Relaxed surfaces of Sr2TaTiO6 (I4/m)

Miller indices refer to the conventional cell with roughly a = 5.6 Å, c = 8.0 Å. A slab's termination, or an adsorbate's site, needn't be the most stable one. Unless it was free, the lattice is the bulk crystal's, which may come from another functional.

A (001) slab (18 O, 6 Sr, 3 Ta and 3 Ti atoms), relaxed in r2SCAN+D3(BJ) with the first 10 atoms held:
30
Lattice="5.5908 0 0 0 5.5908 0 0 0 25.3371" pbc="T T F"
O 0 0 11.673
Sr 2.795 0 11.677
Sr 0 2.795 11.677
O 2.795 2.795 11.68
Ta 0 0 13.664
O 4.059 1.269 13.664
O 1.269 1.532 13.664
Ti 2.795 2.795 13.664
O 4.322 4.059 13.664
O 1.532 4.322 13.664
O 0 0 7.727
O 2.795 2.795 7.702
Sr 2.795 0 7.84
Sr 0 2.795 7.84
Ti 0 0 9.629
O 1.54 1.254 9.689
O 4.337 1.54 9.689
Ta 2.795 2.795 9.678
O 1.254 4.051 9.689
O 4.051 4.337 9.689
O 0 0 15.664
O 2.795 2.795 15.659
Sr 2.795 0 15.752
Sr 0 2.795 15.752
Ti 0 0 17.546
Ta 2.795 2.795 17.542
O 1.403 1.395 17.607
O 4.195 1.403 17.607
O 1.395 4.187 17.607
O 4.187 4.195 17.607

A (110) slab (18 O, 6 Sr, 3 Ta and 3 Ti atoms), relaxed in r2SCAN+D3(BJ) with the first 10 atoms held:
30
Lattice="5.6051 0 0 -0.0285 5.605 0 0 0 25.4733" pbc="T T F"
Sr 2.803 0 11.657
O 0.131 0.132 11.653
O 2.657 2.67 11.661
Sr -0.014 2.803 11.657
O 4.18 4.201 13.447
Ta 0 0 13.634
O 4.194 1.404 13.634
Ti 2.788 2.803 13.634
O 1.382 4.201 13.634
O 1.397 1.404 13.82
O 2.939 2.954 7.708
O 5.421 5.449 7.733
Sr 5.539 2.878 7.862
Sr 2.849 5.554 7.862
O 1.392 1.399 9.482
Ti 0.005 0.005 9.619
O 4.198 1.401 9.678
Ta 2.783 2.797 9.667
O 1.379 4.206 9.678
O 4.183 4.204 9.867
O 2.898 2.913 15.622
O 5.47 5.498 15.627
Sr 2.793 0.015 15.712
Sr 0.001 2.793 15.712
O 1.4 1.407 17.459
Ta 2.807 2.822 17.499
Ti 5.561 5.59 17.504
O 4.193 1.406 17.555
O 1.385 4.2 17.555
O 4.183 4.204 17.689

A (121) slab (30 O, 10 Sr, 5 Ta and 5 Ti atoms), relaxed in r2SCAN+D3(BJ) with the first 20 atoms held:
50
Lattice="5.6051 0 0 2.7598 9.2906 0 0 0 27.2171" pbc="T T F"
Ti 5.605 1.682 11.706
O 1.406 0.416 12.301
Sr 5.591 5.059 12.302
O 2.657 4.941 12.362
O 4.214 0.496 12.47
Ta 5.577 8.437 12.899
O 4.18 7.087 13.327
O 5.737 2.641 13.435
Sr 2.803 2.523 13.495
O 6.987 7.166 13.496
Ti 2.788 5.901 14.091
O 4.194 4.635 14.686
O 5.445 9.16 14.747
Sr 2.774 9.278 14.688
O 7.002 4.714 14.855
Ta 5.605 3.364 15.284
O 4.208 2.015 15.712
O 2.92 6.86 15.82
O 1.411 2.094 15.881
Sr 5.591 6.742 15.88
O 5.766 1.291 7.212
Ta 8.294 9.111 8.252
O 6.715 8.108 8.364
Sr 5.549 3.24 8.748
O 3.009 3.161 8.8
O 4.133 8.049 8.776
Ti 5.587 6.816 9.392
O 6.98 5.483 9.799
O 5.406 0.727 9.908
Sr 2.78 0.887 10.043
O 4.246 5.521 9.995
Ta 2.791 4.191 10.381
O 1.354 2.883 10.922
O 5.737 7.69 11.037
O 4.187 2.963 11.177
Sr 2.791 7.448 11.219
Ti 2.805 0.826 16.484
Sr 2.81 4.094 16.974
O 6.885 8.681 17.02
O 5.429 4.135 17.139
O 4.123 8.937 17.171
Ta 2.799 7.611 17.764
O 2.971 1.665 18.212
O 7.183 6.059 18.222
Sr 5.571 1.722 18.33
O 4.36 6.481 18.435
Ti 5.652 5.091 18.736
Sr 5.623 8.707 19.24
O 8.148 8.652 19.362
O 5.709 3.737 19.799
